Relaxed crystal structures

NdSmTe3 (Pnma), relaxed in r2SCAN+rVV10:
{"group": "Pnma", "cell": {"a": 12.216, "b": 4.394, "c": 11.881}, "sites": [["Nd", "4c", 0.1972, 0.25, 0.0031], ["Sm", "4c", 0.016, 0.25, 0.312], ["Te", "4c", 0.1168, 0.25, 0.5566], ["Te", "4c", 0.2736, 0.25, 0.3005], ["Te", "4c", 0.4581, 0.25, 0.625]]}

Sm2Te3 (Immm), relaxed in r2SCAN+rVV10:
{"group": "Immm", "cell": {"a": 4.405, "b": 6.211, "c": 13.45}, "sites": [["Sm", "4i", 0, 0, 0.1636], ["Te", "2b", 0, 0.5, 0.5], ["Te", "4j", 0.5, 0, 0.3275]]}
